Relaxed crystal structures

CoF2 (C2/m), relaxed in r2SCAN+U:
{"group": "C2/m", "cell": {"a": 15.3, "b": 3.256, "c": 4.082, "beta": 103.92}, "sites": [["Co", "2a", 0, 0, 0], ["Co", "4i", 0.6733, 0, 0.6506], ["F", "4i", 0.1018, 0, 0.4188], ["F", "4i", 0.5664, 0, 0.8667], ["F", "4i", 0.2625, 0, 0.7692]]}

CoMn2F6 (P-1), relaxed in r2SCAN+U:
{"group": "P-1", "cell": {"a": 6.234, "b": 9.568, "c": 4.43, "alpha": 89.96, "beta": 89.73, "gamma": 121.26}, "sites": [["Mn", "1a", 0, 0, 0], ["Mn", "1d", 0.5, 0, 0], ["Mn", "2i", 0.5324, 0.3471, 0.0179], ["Co", "2i", 0.0062, 0.3276, 0.5002], ["F", "2i", 0.1726, 0.2257, 0.2507], ["F", "2i", 0.1579, 0.5528, 0.2828], ["F", "2i", 0.1613, 0.8878, 0.2556], ["F", "2i", 0.6903, 0.2258, 0.2423], ["F", "2i", 0.6755, 0.5676, 0.2408], ["F", "2i", 0.6523, 0.8788, 0.2153]]}

CuCoMnF6 (P1), relaxed in r2SCAN+U:
{"group": "P1", "cell": {"a": 7.506, "b": 3.27, "c": 4.635, "alpha": 87.65, "beta": 98.19, "gamma": 80.08}, "sites": [["Cu", "1a", 0, 0, 0], ["Mn", "1a", 0.3278, 0.316, 0.5629], ["Co", "1a", 0.6866, 0.6772, 0.438], ["F", "1a", 0.1794, 0.8849, 0.3474], ["F", "1a", 0.1469, 0.3594, 0.8567], ["F", "1a", 0.4964, 0.7388, 0.7183], ["F", "1a", 0.5324, 0.2475, 0.2765], ["F", "1a", 0.8289, 0.1078, 0.6425], ["F", "1a", 0.8592, 0.6277, 0.147]]}

CuCoMnF6 (P1), relaxed in r2SCAN+U:
{"group": "P1", "cell": {"a": 14.171, "b": 4.7, "c": 3.262, "alpha": 92.12, "beta": 87.69, "gamma": 91.26}, "sites": [["Cu", "1a", 0, 0, 0], ["Cu", "1a", 0.3374, -0.0104, 0.0269], ["Co", "1a", 0.677, -0.0053, 0.0142], ["Mn", "1a", 0.1687, 0.4949, 0.5134], ["Mn", "1a", 0.5062, 0.4856, 0.5362], ["Co", "1a", 0.8393, 0.5037, 0.4844], ["F", "1a", 0.0992, 0.2903, 0.0127], ["F", "1a", 0.903, 0.7035, -0.0147], ["F", "1a", 0.438, 0.2757, 0.0397], ["F", "1a", 0.2375, 0.7002, 0.0144], ["F", "1a", 0.7741, 0.3123, -0.0115], ["F", "1a", 0.576, 0.6866, 0.0348], ["F", "1a", 0.2709, 0.1893, 0.4637], ["F", "1a", 0.0674, 0.8031, 0.5636], ["F", "1a", 0.6113, 0.1787, 0.5294], ["F", "1a", 0.4033, 0.7902, 0.5894], ["F", "1a", 0.9352, 0.1985, 0.4452], ["F", "1a", 0.7408, 0.8057, 0.5001]]}

MgCoMnF6 (Cmm2), relaxed in r2SCAN+U:
{"group": "Cmm2", "cell": {"a": 6.687, "b": 6.691, "c": 9.572}, "sites": [["Mg", "2a", 0, 0, 0], ["Co", "2a", 0, 0, 0.3184], ["Mn", "2a", 0, 0, 0.6579], ["Mg", "2b", 0, 0.5, 0.1583], ["Co", "2b", 0, 0.5, 0.4836], ["Mn", "2b", 0, 0.5, 0.8317], ["F", "4d", 0.2985, 0, 0.0045], ["F", "4d", 0.3051, 0, 0.3164], ["F", "4d", 0.3092, 0, 0.6528], ["F", "4e", 0, 0.1996, 0.1547], ["F", "4e", 0, 0.1984, 0.483], ["F", "4e", 0, 0.1895, 0.8385]]}
